Relaxed crystal structures

Na3LaTa4O12F2 (R-3m), relaxed in r2SCAN:
{"group": "R-3m", "cell": {"a": 7.387, "c": 18.201}, "sites": [["Na", "9d", 0.5, 0, 0.5], ["La", "3a", 0, 0, 0], ["Ta", "3b", 0, 0, 0.5], ["Ta", "9e", 0.5, 0, 0], ["O", "18h", 0.1322, 0.8678, 0.688], ["O", "18h", 0.1262, 0.8738, 0.437], ["F", "6c", 0, 0, 0.1264]]}
